Relaxed surfaces of Ba3GeO (Imma)

Miller indices refer to the conventional cell with roughly a = 7.6 Å, b = 10.6 Å, c = 7.6 Å. A slab's termination, or an adsorbate's site, needn't be the most stable one. Unless it was free, the lattice is the bulk crystal's, which may come from another functional.

A (112) slab (24 Ba, 8 Ge and 8 O atoms), relaxed in r2SCAN+rVV10 with the first 14 atoms held:
40
Lattice="7.558 0 0 -3.71 12.5211 0 0 0 28.4678" pbc="T T F"
Ba 1.618 6.325 12.152
Ba 4.075 0.251 12.525
Ge 3.796 12.508 12.585
Ba 5.385 5.958 12.785
O 0.013 4.525 13.46
Ba 2.2 3.092 14.134
Ge 0.078 9.063 14.334
Ba 3.509 8.799 14.394
Ba 5.966 2.725 14.767
O 3.771 1.106 15.068
Ba -2.133 12.007 15.369
Ba 0.324 5.933 15.742
Ge 3.754 5.669 15.802
Ba 1.633 11.64 16.002
Ba -0.081 9.683 7.962
Ba 1.263 4.15 8.202
Ge 4.066 10.326 8.427
Ba 5.781 0.525 8.673
O 0.057 2.221 8.897
Ba 4.143 7.026 9.239
Ge -0.109 6.868 9.597
Ba 1.817 0.477 9.704
O 0.191 11.315 10.047
Ba 2.197 9.921 11.022
Ge 3.492 3.396 11.054
Ba -0.572 3.156 11.179
Ba -1.616 9.579 11.433
O 3.856 7.888 11.834
O 3.844 10.291 16.857
Ba -1.651 8.7 17.344
Ba 3.191 2.077 17.439
Ge -0.278 2.307 17.748
O 0.124 6.69 18.21
Ba 1.85 8.554 18.239
Ba 5.425 5.104 18.587
Ge -0.018 11.435 18.786
Ba -3.359 11.75 18.992
Ba 1.55 4.726 19.359
O 3.734 3.449 19.573
Ba 4.921 1.574 20.464

A (123) slab (30 Ba, 10 Ge and 10 O atoms), relaxed in r2SCAN+rVV10 with the first 14 atoms held:
50
Lattice="7.558 0 0 0.0963 18.4852 0 0 0 26.3428" pbc="T T F"
Ba 5.425 13.836 11.57
Ba 2.2 4.842 11.906
Ba 1.633 13.585 12.258
Ba 5.966 4.59 12.593
Ba 0.324 7.919 12.995
Ge 3.754 7.67 13.1
O 3.771 3.048 13.171
O 3.82 12.291 13.171
Ge 3.885 16.912 13.243
Ba 7.315 16.662 13.348
Ba 1.577 1.506 13.749
Ba 6.006 10.997 14.085
Ba 5.343 1.255 14.437
Ba 2.214 10.746 14.772
Ba 2.528 1.707 8
Ba 4.893 11.002 7.96
Ba 0.514 13.484 8.829
Ge 3.751 13.957 8.973
Ba 7.149 4.243 9.061
Ge 3.786 4.659 9.136
Ba 1.907 7.611 9.081
O 3.757 9.208 9.056
O 3.854 18.47 9.113
Ba 5.768 16.923 9.244
Ba 5.497 7.641 10.19
Ba 2.145 16.938 10.336
Ge 0.242 1.422 10.757
Ge 7.313 10.721 10.844
O 7.614 15.187 10.773
O 7.562 6.062 10.933
Ba 4.402 1.582 11.012
Ba 3.273 10.523 11.216
Ba 4.366 14.058 15.127
Ba 3.141 4.515 15.331
O 7.538 0.035 15.41
Ge 0.326 13.86 15.499
Ge 7.3 4.675 15.586
O 7.583 9.394 15.57
Ba 5.494 7.643 16.007
Ba 2.142 16.941 16.152
Ba 1.871 7.659 17.099
Ge 3.757 1.437 17.207
O 3.785 6.112 17.23
Ba 0.393 1.853 17.282
O 3.883 15.373 17.287
Ba 5.732 16.97 17.261
Ge 3.888 10.625 17.37
Ba 7.125 11.098 17.514
Ba 5.014 4.39 18.343
Ba 2.746 13.58 18.382

A (213) slab (30 Ba, 10 Ge and 10 O atoms), relaxed in r2SCAN+rVV10 with the first 17 atoms held:
50
Lattice="7.558 0 0 -3.6685 19.6256 0 0 0 25.5133" pbc="T T F"
O 3.855 13.793 11.425
Ba -1.509 15.439 11.393
Ba 1.66 12.146 11.456
Ba -0.297 1.867 12.021
Ge 3.83 2.137 12.005
Ba -2.132 11.68 12.021
O 0.055 10.156 12.451
Ba 2.241 8.631 12.881
Ge 3.838 18.174 12.897
Ba 0.407 18.444 12.881
Ba 6.007 8.165 13.446
Ba 1.618 4.872 13.508
O 3.813 6.519 13.477
Ba 5.385 4.406 14.073
Ba 3.551 14.219 14.073
Ge 0.12 14.489 14.057
O 0.013 2.882 14.503
Ba -0.107 16.05 7.893
Ba 2.58 6.959 8.105
Ge 4.067 16.64 8.421
Ba 6.028 3.668 8.725
O 3.847 4.99 8.684
Ba 4.053 13.18 8.717
Ba 2.107 19.25 9.135
Ge -0.215 13.128 9.284
Ba 2.16 3.217 9.409
O -0.082 1.567 9.486
Ba -0.304 9.423 9.782
Ba -1.876 19.041 9.966
Ge 3.792 9.461 10.116
O 0.176 17.425 10.147
Ge 0.331 5.897 10.558
Ba 4.45 6.114 10.939
Ba 2.242 15.852 10.931
Ba 0.567 11.094 14.842
Ba 1.995 1.275 14.854
Ge 4.227 10.893 15.377
O 0.177 18.732 15.38
Ba -1.967 17.14 15.608
Ba 5.536 1.036 15.728
Ge 0.207 7.213 15.848
Ba 1.823 16.75 16.069
Ba 3.513 7.029 16.203
O 3.892 15.148 16.381
Ge 3.589 3.622 16.525
Ba -1.547 13.52 16.817
Ba 0.262 4.204 17.024
O 0.234 11.695 17.35
Ba 2.371 12.844 17.558
Ba -0.971 9.627 17.796

A (120) slab (30 Ba, 10 Ge and 10 O atoms), relaxed in r2SCAN+rVV10 with the first 14 atoms held:
50
Lattice="7.5438 0 0 0 18.4855 0 0 0 26.0095" pbc="T T F"
Ba 1.886 7.921 11.56
Ba 5.658 17.163 11.56
Ba 5.658 7.418 12.266
Ba 1.886 16.661 12.266
Ba 0.59 4.582 13.005
Ge 3.854 4.582 13.005
O 3.772 9.203 13.005
Ge 3.69 13.825 13.005
Ba 6.953 13.825 13.005
O 3.772 18.446 13.005
Ba 5.658 1.746 13.743
Ba 1.886 10.989 13.743
Ba 1.886 1.243 14.449
Ba 5.658 10.486 14.449
Ba 4.911 1.28 7.799
Ba 2.633 10.523 7.799
Ba 7.02 7.999 8.759
Ba 0.524 17.242 8.759
O 3.746 3.029 8.93
O 3.798 12.272 8.93
Ge 3.797 7.654 8.992
Ge 3.747 16.897 8.992
Ba 1.983 4.78 9.058
Ba 5.561 14.022 9.058
Ba 5.568 4.448 10.08
Ba 1.976 13.691 10.08
Ge 7.255 1.574 10.665
O 0.007 6.23 10.656
Ge 0.289 10.816 10.665
O 7.537 15.473 10.656
Ba 3.027 1.549 10.907
Ba 4.517 10.792 10.907
Ba 3.027 7.615 15.102
Ba 4.517 16.858 15.102
Ge 7.255 7.59 15.345
Ge 0.289 16.833 15.345
O 0.007 2.934 15.354
O 7.537 12.177 15.354
Ba 5.568 4.716 15.929
Ba 1.976 13.959 15.929
Ge 3.797 1.51 17.017
Ba 1.983 4.384 16.952
Ge 3.747 10.753 17.017
Ba 5.561 13.627 16.952
O 3.746 6.135 17.079
O 3.798 15.377 17.079
Ba 7.02 1.165 17.251
Ba 0.524 10.408 17.251
Ba 4.911 7.884 18.211
Ba 2.633 17.127 18.211

A (112) slab (48 Ba, 16 Ge and 16 O atoms), relaxed in r2SCAN+rVV10 with the first 30 atoms held:
80
Lattice="13.0592 0 0 4.2944 14.4931 0 0 0 28.668" pbc="T T F"
O 2.136 3.317 12.051
O 4.283 10.563 12.051
Ba 14.266 5.881 12.352
Ba 16.413 13.127 12.352
Ba 7.744 5.251 12.725
Ba 9.891 12.497 12.725
Ge 6.516 2.036 12.785
Ge 8.663 9.283 12.785
Ba 12.844 2.374 12.986
Ba 14.991 9.62 12.986
O 10.849 0.685 13.66
O 12.996 7.931 13.66
Ba 11.001 6.242 14.334
Ba 13.148 13.489 14.334
Ge 4.269 6.58 14.534
Ge 6.417 13.826 14.534
Ba 3.042 3.365 14.594
Ba 5.189 10.612 14.594
Ba 9.579 2.735 14.967
Ba 11.726 9.982 14.967
O 8.65 5.299 15.268
O 10.797 12.546 15.268
Ba 5.573 0.617 15.569
Ba 7.72 7.863 15.569
Ba 14.257 7.233 15.942
Ba 16.405 14.48 15.942
Ge 13.03 4.019 16.002
Ge 15.177 11.266 16.002
Ba 6.299 4.357 16.203
Ba 8.446 11.603 16.203
Ba 7.116 13.874 8.125
Ba 4.767 6.631 8.196
Ba 14.578 14.365 8.231
Ba 13.107 9.961 8.41
Ba 12.029 6.39 8.537
Ge 4.372 2.438 8.626
Ge 6.499 9.656 8.644
Ba 7.49 3.569 8.803
Ba 9.473 10.834 8.937
O 11.06 8.637 8.968
O 8.661 1.386 9.073
Ba 1.255 3.199 9.436
Ba 3.618 10.736 9.459
Ge 15.011 7.6 9.687
Ge 0.141 0.102 9.799
Ba 6.518 0.079 9.823
Ba 8.504 7.383 9.837
O 6.372 5.94 10.24
O 8.576 13.074 10.233
Ge 13.053 12.018 11.096
Ba 4.554 4.281 11.254
Ge 10.894 4.906 11.253
Ba 6.687 11.596 11.314
Ba 9.663 1.663 11.396
Ba 11.652 8.671 11.527
Ba 3.157 0.821 11.661
Ba 5.25 8.074 11.679
O 6.526 9.926 17.028
O 4.429 2.614 17.079
Ba 4.341 8.419 17.454
Ba 2.319 1.119 17.554
Ba 11.813 12.74 17.65
Ge 8.793 1.347 17.673
Ge 10.854 8.883 17.903
Ba 9.385 5.199 18.116
O 15.055 7.28 18.355
O 17.217 14.403 18.404
Ba 3.223 5.062 18.458
Ba 5.461 12.282 18.459
Ba 11.949 2.587 18.766
Ge 6.249 6.162 18.835
Ba 14.114 9.806 18.765
Ge 8.721 13.325 18.996
Ba 5.932 2.009 19.195
Ba 7.768 9.098 19.165
Ba 14.86 13.612 19.418
Ba 12.683 6.527 19.525
O 11.266 4.714 19.606
O 13.035 11.874 19.812
Ba 10.872 11.323 20.678

A (112) slab (48 Ba, 16 Ge and 16 O atoms), relaxed in r2SCAN+rVV10 with the first 30 atoms held:
80
Lattice="13.0592 0 0 4.2944 14.4931 0 0 0 28.668" pbc="T T F"
O 2.136 3.317 12.051
O 4.283 10.563 12.051
Ba 14.266 5.881 12.352
Ba 16.413 13.127 12.352
Ba 7.744 5.251 12.725
Ba 9.891 12.497 12.725
Ge 6.516 2.036 12.785
Ge 8.663 9.283 12.785
Ba 12.844 2.374 12.986
Ba 14.991 9.62 12.986
O 10.849 0.685 13.66
O 12.996 7.931 13.66
Ba 11.001 6.242 14.334
Ba 13.148 13.489 14.334
Ge 4.269 6.58 14.534
Ge 6.417 13.826 14.534
Ba 3.042 3.365 14.594
Ba 5.189 10.612 14.594
Ba 9.579 2.735 14.967
Ba 11.726 9.982 14.967
O 8.65 5.299 15.268
O 10.797 12.546 15.268
Ba 5.573 0.617 15.569
Ba 7.72 7.863 15.569
Ba 14.257 7.233 15.942
Ba 16.405 14.48 15.942
Ge 13.03 4.019 16.002
Ge 15.177 11.266 16.002
Ba 6.299 4.357 16.203
Ba 8.446 11.603 16.203
Ba 10.361 0.015 8.099
Ba 7.13 13.875 8.13
Ba 4.771 6.639 8.198
Ba 13.11 10.011 8.43
Ba 12.047 6.417 8.527
Ge 4.376 2.429 8.646
Ge 6.491 9.647 8.659
Ba 7.494 3.578 8.828
Ba 9.47 10.82 8.947
O 11.064 8.649 8.968
O 8.675 1.391 9.051
Ba 1.252 3.209 9.449
Ba 3.608 10.761 9.444
Ge 15.021 7.614 9.698
Ba 6.554 0.044 9.786
Ge 0.147 0.11 9.804
Ba 8.509 7.381 9.843
O 6.38 5.932 10.241
O 8.584 13.075 10.227
Ge 10.894 4.891 11.244
Ge 13.027 11.979 11.179
Ba 4.551 4.292 11.263
Ba 6.684 11.604 11.321
Ba 9.666 1.626 11.388
Ba 11.658 8.672 11.528
Ba 3.179 0.825 11.655
Ba 5.242 8.085 11.669
O 6.525 9.925 17.028
O 4.425 2.619 17.076
Ba 4.338 8.429 17.464
Ba 2.315 1.119 17.555
Ba 11.822 12.742 17.645
Ge 8.796 1.352 17.679
Ge 10.851 8.88 17.906
Ba 9.392 5.203 18.111
Ba 3.216 5.06 18.444
O 15.055 7.278 18.355
O 17.217 14.409 18.405
Ba 5.456 12.286 18.46
Ba 11.945 2.586 18.772
Ge 6.249 6.163 18.83
Ba 14.117 9.808 18.772
Ge 8.723 13.336 18.99
Ba 5.926 2.011 19.193
Ba 7.761 9.1 19.165
Ba 14.863 13.61 19.431
Ba 12.683 6.534 19.536
O 11.269 4.717 19.606
O 13.032 11.876 19.808
Ba 10.87 11.326 20.673

A (213) slab (60 Ba, 20 Ge and 20 O atoms), relaxed in r2SCAN+rVV10 with the first 38 atoms held:
100
Lattice="7.558 0 0 0.221 39.2511 0 0 0 26.1248" pbc="T T F"
Ba 2.2 1.358 11.44
Ba 0.365 11.17 11.44
Ba 6.089 20.983 11.44
Ba 4.255 30.796 11.44
Ge 3.796 10.9 11.456
Ge 7.685 30.526 11.456
Ba 5.966 0.892 12.005
O 7.661 18.871 12.036
Ba 2.297 20.517 12.005
O 3.992 38.496 12.036
Ba 5.466 17.224 12.068
Ba 1.798 36.849 12.068
Ba 3.509 6.945 12.632
Ge 0.078 7.215 12.616
Ba 1.675 16.758 12.632
Ba 7.398 26.571 12.632
Ge 3.968 26.841 12.616
Ba 5.564 36.384 12.632
O 3.861 15.234 13.062
O 7.751 34.859 13.062
Ge 3.754 3.626 13.508
Ba 0.324 3.896 13.493
Ba 6.047 13.709 13.493
Ge 7.644 23.252 13.508
Ba 4.213 23.522 13.493
Ba 2.379 33.335 13.493
Ba 5.425 9.95 14.12
O 7.619 11.597 14.089
Ba 2.256 13.243 14.057
Ba 1.756 29.576 14.12
O 3.951 31.222 14.089
Ba 6.145 32.869 14.057
Ba 1.633 9.484 14.685
Ba 7.357 19.297 14.685
Ge 3.926 19.567 14.669
Ba 5.523 29.11 14.685
Ba 3.688 38.922 14.685
Ge 0.258 39.193 14.669
Ba 1.228 35.366 7.707
Ba 5.447 32.116 7.971
O 7.582 33.298 8.163
Ba 7.371 1.53 8.442
Ba 3.675 21.097 8.46
Ba 6.243 12.051 8.57
Ba 1.802 31.491 8.709
Ge 4.011 2.134 8.956
Ge 0.352 21.724 8.959
O 3.939 29.865 9.126
O 7.414 10.064 9.176
Ba 0.297 18.24 9.319
Ba 4.298 37.983 9.311
Ba 2.089 8.735 9.445
Ba 5.978 28.229 9.497
Ba 2.017 4.723 9.706
Ba 5.938 24.281 9.676
Ge 7.586 37.759 9.657
Ge 3.565 18.192 9.903
Ba 2.218 27.864 9.911
Ba 5.802 8.265 9.994
O 3.644 6.666 10.124
O 7.665 26.26 10.143
Ge 3.593 34.095 10.145
Ba 3.447 14.447 10.437
Ba 5.604 4.458 10.607
Ba 1.955 24.092 10.586
O 0.083 2.845 10.732
Ge 7.501 14.513 10.661
O 4.016 22.509 10.695
Ba 7.228 33.938 10.656
O 3.75 7.996 15.393
O 7.595 27.584 15.43
Ba 5.786 6.383 15.518
Ba 4.384 16.154 15.469
Ba 2.099 26 15.539
Ge 4.111 35.579 15.463
Ba 0.607 35.646 15.688
O 0.189 4.176 16.001
Ge 0.46 15.997 15.98
O 3.947 23.833 15.982
Ba 5.589 2.577 16.131
Ba 1.836 22.228 16.214
Ge 0.488 31.901 16.222
Ba 1.815 6.119 16.419
Ba 5.674 25.812 16.449
Ge 4.026 12.334 16.468
Ba 5.634 21.864 16.627
Ba 1.744 2.107 16.68
Ba 7.314 12.109 16.814
Ba 3.757 31.853 16.806
O 3.977 0.777 16.948
O 0.114 20.228 16.999
Ge 7.379 8.708 17.168
Ge 3.701 28.369 17.165
Ba 2.252 18.602 17.416
Ba 5.369 38.042 17.555
Ba 4.019 9.312 17.683
Ba 0.379 28.996 17.665
O 4.03 16.794 17.962
Ba 6.165 17.977 18.154
Ba 2.825 14.726 18.418

A (001) slab (18 Ba, 6 Ge and 6 O atoms), relaxed in r2SCAN+rVV10 with the first 14 atoms held:
30
Lattice="7.5306 0 0 0 10.718 0 0 0 27.1156" pbc="T T F"
Ba 1.883 5.792 11.672
Ba 5.648 5.792 11.672
Ba 1.883 10.285 11.672
Ba 5.648 10.285 11.672
Ba 3.765 2.679 12.968
Ge 0 8.038 13.476
O 3.765 0 13.558
Ge 0 2.679 13.64
O 3.765 5.359 13.558
Ba 3.765 8.038 14.148
Ba 1.883 0.433 15.444
Ba 5.648 0.433 15.444
Ba 1.883 4.926 15.444
Ba 5.648 4.926 15.444
Ba 2.559 0.061 8.235
Ba 2.559 5.298 8.235
Ba 7.261 8.038 9.093
O 0.418 5.481 9.611
O 0.418 10.596 9.611
Ge 3.631 2.679 9.824
Ba 7.414 2.679 9.941
Ge 3.799 8.038 9.874
Ge 3.799 2.679 17.242
Ba 7.414 8.038 17.175
Ge 3.631 8.038 17.292
O 0.418 0.122 17.505
O 0.418 5.237 17.505
Ba 7.261 2.679 18.023
Ba 2.559 5.42 18.88
Ba 2.559 10.657 18.88

A (101) slab (18 Ba, 6 Ge and 6 O atoms), relaxed in r2SCAN+rVV10 with the first 10 atoms held:
30
Lattice="7.558 0 0 0.0416 7.5579 0 0 0 29.599" pbc="T T F"
Ge 7.548 3.81 13.23
Ba 4.117 4.075 13.288
Ba 7.302 7.242 13.288
Ge 3.871 7.507 13.346
Ba 1.618 2.172 15.535
Ba 5.385 1.571 15.952
O 3.813 3.766 15.952
Ba 2.241 5.961 15.952
O 0.055 7.545 15.952
Ba 6.007 5.359 16.369
Ba 0.249 0.184 7.846
Ba 3.614 3.531 7.846
Ge 3.696 0.084 8.493
Ge 0.152 3.647 8.491
Ba 5.709 5.659 10.163
O 3.833 3.753 10.513
O 0.067 7.524 10.513
Ba 5.757 1.9 10.658
Ba 1.909 5.591 10.658
Ba 1.99 1.799 10.93
Ba 0.328 0.369 18.616
Ba 3.429 3.453 18.616
Ge 3.89 7.488 18.78
Ge 0.025 3.775 18.914
Ba 5.694 5.674 21.03
O 0.085 0.089 21.154
Ba 5.653 1.888 21.201
O 3.71 3.695 21.154
Ba 1.922 5.694 21.201
Ba 1.864 1.925 21.94

A (150) slab (60 Ba, 20 Ge and 20 O atoms), relaxed in r2SCAN+rVV10 with the first 36 atoms held:
100
Lattice="7.5438 0 0 0 39.1486 0 0 0 26.1085" pbc="T T F"
Ba 1.886 18.332 11.409
Ba 5.658 37.906 11.409
O 3.772 0.687 11.508
O 0 20.261 11.508
Ba 1.886 2.616 11.607
Ba 5.658 22.191 11.607
Ge 3.69 12.285 12.023
Ba 6.953 12.285 12.023
Ba 3.182 31.859 12.023
Ge 7.462 31.859 12.023
Ba 5.658 2.379 12.44
Ba 1.886 21.953 12.44
O 0 4.309 12.539
O 3.772 23.883 12.539
Ba 1.886 6.238 12.637
Ba 5.658 25.812 12.637
Ge 0.082 15.906 13.054
Ba 4.362 15.906 13.054
Ba 0.59 35.481 13.054
Ge 3.854 35.481 13.054
Ba 5.658 6.001 13.471
Ba 1.886 25.575 13.471
O 3.772 7.93 13.57
O 0 27.504 13.57
Ba 1.886 9.859 13.668
Ba 5.658 29.434 13.668
Ge 3.69 19.528 14.085
Ba 6.953 19.528 14.085
Ba 3.182 39.102 14.085
Ge 7.462 39.102 14.085
Ba 5.658 9.622 14.502
Ba 1.886 29.196 14.502
O 0 11.551 14.6
O 3.772 31.126 14.6
Ba 1.886 13.481 14.699
Ba 5.658 33.055 14.699
Ba 7.234 37.478 7.942
Ba 6.436 27.008 8.243
Ba 2.62 7.404 8.262
Ba 6.001 10.758 8.527
Ba 2.277 30.337 8.521
Ge 3.944 36.963 8.536
O 3.913 9.432 8.749
O 0.155 29.02 8.755
Ba 4.073 1.366 8.875
Ba 0.41 21.41 8.93
Ba 1.998 34.393 9.275
Ba 2.123 11.169 9.357
Ba 5.905 30.776 9.391
Ge 7.374 1.266 9.532
Ba 5.565 14.709 9.499
Ge 3.561 21.003 9.548
O 7.387 12.912 9.604
O 3.643 32.37 9.558
Ba 7.024 4.817 9.822
Ba 3.316 24.51 9.85
Ge 3.797 5.014 10.244
Ge 0.06 24.581 10.234
Ba 5.586 34.418 10.188
O 0.045 36.151 10.2
Ba 1.829 14.741 10.371
Ba 5.449 18.553 10.541
Ge 4.141 28.218 10.64
Ge 0.355 8.673 10.661
O 3.875 16.419 10.654
Ba 1.914 38.004 10.827
Ba 4.558 8.516 11.077
Ba 0.79 28.126 11.086
Ba 0.786 3.723 15.031
Ba 4.562 23.261 15.022
Ba 5.686 13.383 15.281
Ge 4.126 3.566 15.448
Ge 0.369 23.169 15.469
O 0.103 34.968 15.455
Ba 1.677 32.834 15.567
Ba 5.601 36.646 15.738
Ge 0.025 7.224 15.865
O 3.817 15.236 15.909
Ba 1.814 16.969 15.921
Ge 3.832 26.806 15.875
Ba 3.253 7.421 16.286
Ba 7.088 26.877 16.259
O 3.615 38.475 16.505
Ge 3.602 10.972 16.577
O 7.414 19.017 16.55
Ge 7.333 30.384 16.561
Ba 1.793 36.678 16.609
Ba 2.133 20.611 16.717
Ba 5.895 1.07 16.752
Ba 5.77 16.994 16.834
Ba 0.301 10.873 17.234
Ba 4.182 29.977 17.178
O 0.141 2.807 17.36
O 3.927 22.367 17.354
Ba 2.23 1.481 17.582
Ge 0.172 14.424 17.572
Ba 6.048 21.05 17.588
Ba 6.392 4.834 17.846
Ba 2.665 24.379 17.865
Ba 3.462 13.909 18.166

A (130) slab (48 Ba, 16 Ge and 16 O atoms), relaxed in r2SCAN+rVV10 with the first 28 atoms held:
80
Lattice="7.5438 0 0 0 25.0052 0 0 0 28.7113" pbc="T T F"
Ba 5.658 2.992 12.35
Ba 1.886 15.494 12.35
Ba 3.182 9.057 12.742
Ge 7.462 9.057 12.742
Ge 3.69 21.56 12.742
Ba 6.953 21.56 12.742
Ba 1.886 2.62 13.133
Ba 5.658 15.123 13.133
O 0 4.507 13.549
O 3.772 17.009 13.549
Ba 5.658 6.393 13.964
Ba 1.886 18.896 13.964
Ba 0.59 12.459 14.356
Ge 3.854 12.459 14.356
Ge 0.082 24.962 14.356
Ba 4.362 24.962 14.356
Ba 1.886 6.022 14.747
Ba 5.658 18.524 14.747
O 3.772 7.909 15.163
O 0 20.411 15.163
Ba 5.658 9.795 15.578
Ba 1.886 22.298 15.578
Ge 3.69 3.358 15.97
Ba 6.953 3.358 15.97
Ba 3.182 15.861 15.97
Ge 7.462 15.861 15.97
Ba 1.886 9.424 16.361
Ba 5.658 21.926 16.361
Ba 0.221 24.39 7.98
Ba 6.388 4.903 8.238
Ba 2.568 17.404 8.232
Ge 3.522 23.79 8.469
Ba 5.515 21.084 8.799
O 0.124 6.789 9.048
O 3.744 19.319 9.002
Ba 2.219 8.194 9.064
Ba 3.341 2.127 9.378
Ba 7.001 15.044 9.542
Ge 0.038 2.2 9.815
Ba 1.91 20.973 9.845
Ge 3.818 14.795 9.874
Ba 5.882 8.42 9.966
O 7.401 22.768 10.088
O 3.633 10.011 10.413
Ba 2.012 12.049 10.514
Ge 4.125 5.754 10.942
Ba 5.521 24.405 10.901
Ge 0.276 18.173 11.024
Ba 0.79 5.52 11.186
Ba 4.498 18.244 11.197
Ba 5.535 11.839 11.4
Ba 1.788 24.297 11.45
O 7.505 13.623 11.706
O 3.725 1.146 11.933
O 7.497 11.269 16.778
O 3.733 23.797 17.005
Ba 1.763 0.576 17.312
Ba 5.56 13.123 17.262
Ba 4.562 6.896 17.525
Ba 0.726 19.176 17.514
Ge 4.047 19.248 17.688
Ge 0.353 6.661 17.769
Ba 1.749 13.015 17.81
Ba 5.784 0.366 18.197
O 7.405 2.404 18.298
O 3.629 14.653 18.623
Ba 2.11 3.996 18.745
Ge 0.046 22.626 18.838
Ge 3.81 10.215 18.897
Ba 5.682 16.447 18.866
Ba 3.229 22.376 19.169
Ba 7.113 10.288 19.334
Ba 5.991 4.221 19.648
O 3.896 5.626 19.663
O 7.515 18.101 19.709
Ba 1.743 16.337 19.912
Ge 7.294 13.631 20.242
Ba 2.616 7.512 20.473
Ba 6.34 20.017 20.479
Ba 3.993 13.031 20.731

A (323) slab (42 Ba, 14 Ge and 14 O atoms), relaxed in r2SCAN+rVV10 with the first 28 atoms held:
70
Lattice="10.6592 0 0 0.0093 16.9373 0 0 0 27.3312" pbc="T T F"
Ba 10.232 5.822 11.532
Ba 2.655 8.085 11.843
Ge 8.039 0.046 11.924
Ge 2.593 0.01 12.034
O 5.32 8.496 11.979
O 10.65 8.496 11.979
Ba 7.985 8.908 12.116
Ba 0.408 11.171 12.427
Ba 10.645 2.16 12.686
Ba 5.316 2.983 12.959
Ba 4.903 10.909 13.218
Ba 7.985 13.172 13.529
Ge 2.709 5.133 13.61
Ge 7.922 5.096 13.721
O 5.32 13.583 13.666
O 10.65 13.583 13.666
Ba 2.655 13.995 13.802
Ba 5.738 16.258 14.113
Ba 5.316 7.247 14.372
Ba 10.645 8.069 14.645
Ba 10.232 15.995 14.905
Ba 2.646 1.321 15.216
Ge 8.039 10.22 15.297
O 5.311 1.733 15.352
O 10.641 1.733 15.352
Ge 2.593 10.183 15.407
Ba 7.976 2.144 15.488
Ba 0.399 4.407 15.799
Ba 10.648 4.938 7.837
Ba 10.606 12.643 8.326
Ba 2.905 14.838 8.555
O 0.055 15.062 8.772
Ba 7.769 15.127 8.754
Ge 2.416 6.684 9.043
O 5.299 15.374 8.981
Ba 0.178 0.806 9.105
Ge 8.241 6.733 9.166
Ba 10.628 8.927 9.283
Ba 5.29 9.626 9.398
Ba 5.088 0.759 9.973
O 10.626 3.272 10.067
Ba 7.896 3.314 10.154
Ge 2.663 11.889 10.231
Ba 2.65 3.703 10.447
Ge 8.141 11.957 10.369
O 5.321 3.354 10.464
Ba 5.459 6.02 10.527
Ba 5.308 13.801 11.001
Ba 10.634 14.841 11.356
Ba 0.007 12.325 15.975
Ba 5.332 13.366 16.33
Ba 5.172 4.209 16.804
Ba 7.981 6.526 16.884
O 5.31 6.876 16.868
Ge 2.499 15.209 16.962
Ge 7.978 15.277 17.1
Ba 2.736 6.915 17.177
O 0.005 6.957 17.264
Ba 5.543 9.47 17.359
Ba 5.342 0.604 17.933
Ba 0.004 1.302 18.048
Ge 2.39 3.496 18.165
Ba 10.453 9.423 18.227
Ge 8.215 3.546 18.288
O 5.341 11.793 18.351
Ba 2.871 12.039 18.578
O 10.586 12.105 18.559
Ba 7.735 12.328 18.776
Ba 0.035 14.524 19.005
Ba 10.643 5.291 19.495

A (130) slab (24 Ba, 8 Ge and 8 O atoms), relaxed in r2SCAN+rVV10 with the first 15 atoms held:
40
Lattice="7.5438 0 0 -3.7719 12.5026 0 0 0 28.3197" pbc="T T F"
O 3.772 1.105 11.935
Ba 5.658 2.992 12.35
Ge -0.082 9.057 12.742
Ba 3.182 9.057 12.742
Ba 1.886 2.62 13.133
O 0 4.507 13.549
Ba -1.886 6.393 13.964
Ge -3.69 12.459 14.356
Ba 0.59 12.459 14.356
Ba 1.886 6.022 14.747
O 3.772 7.909 15.163
Ba -1.886 9.795 15.578
Ba -0.59 3.358 15.97
Ge 3.69 3.358 15.97
Ba 1.886 9.424 16.361
Ba -3.532 11.845 7.98
Ba -1.272 4.869 8.286
Ge -0.231 11.257 8.481
Ba 1.752 8.547 8.841
O -0.025 6.759 9.01
Ba 3.322 2.116 9.404
Ge 0.036 2.159 9.808
Ba -1.835 8.445 9.862
O 3.649 10.234 10.095
Ba 1.796 11.922 10.897
Ba 0.782 5.631 11.149
Ge 4.085 5.699 11.087
Ba -1.95 11.769 11.452
O -0.028 11.263 17.025
Ba 1.784 0.571 17.304
Ba 4.514 6.779 17.471
Ge 0.327 6.682 17.834
Ba 5.812 0.363 18.203
O -0.123 2.39 18.3
Ba 2.095 3.972 18.766
Ge 3.843 10.083 18.831
Ba -0.506 9.889 19.209
Ba 5.999 4.207 19.688
O 3.91 5.574 19.679
Ba 2.699 7.485 20.524

A (150) slab (30 Ba, 10 Ge and 10 O atoms), relaxed in r2SCAN+rVV10 with the first 20 atoms held:
50
Lattice="7.5438 0 0 -3.7719 19.5743 0 0 0 25.6916" pbc="T T F"
Ge 0.082 8.664 10.993
Ba 4.362 8.664 10.993
Ba 1.886 18.332 11.409
O 3.772 0.687 11.508
Ba 1.886 2.616 11.607
Ba -0.59 12.285 12.023
Ge 3.69 12.285 12.023
Ba 5.658 2.379 12.44
O 0 4.309 12.539
Ba 1.886 6.238 12.637
Ge 0.082 15.906 13.054
Ba 4.362 15.906 13.054
Ba 5.658 6.001 13.471
O 3.772 7.93 13.57
Ba 1.886 9.859 13.668
Ba -0.59 19.528 14.085
Ge 3.69 19.528 14.085
Ba 5.658 9.622 14.502
O 0 11.551 14.6
Ba 1.886 13.481 14.699
Ba 3.452 17.929 7.934
Ba 2.491 7.404 8.22
Ba -1.7 10.833 8.528
Ge 0.169 17.401 8.531
O 3.701 9.461 8.66
Ba 4.066 1.374 8.868
Ba -1.786 14.844 9.271
Ba 1.931 11.175 9.426
Ge -0.184 1.275 9.539
O -0.221 12.772 9.524
Ba -0.573 4.861 9.854
Ge 3.726 5.04 10.194
Ba 1.821 14.867 10.175
O 3.802 16.582 10.198
Ba -1.862 18.439 10.826
Ba 0.777 3.707 15.032
Ge 4.124 3.56 15.464
O 3.88 15.392 15.452
Ba -2.089 13.264 15.576
Ba 1.827 17.068 15.738
Ge 0.042 7.218 15.918
Ba 3.308 7.311 16.247
O -0.154 18.896 16.504
Ge 3.544 10.83 16.568
Ba -1.98 17.102 16.609
Ba 5.895 1.059 16.754
Ba 0.398 10.408 17.18
O 0.148 2.795 17.367
Ba 2.237 1.469 17.591
Ba 6.413 4.81 17.884
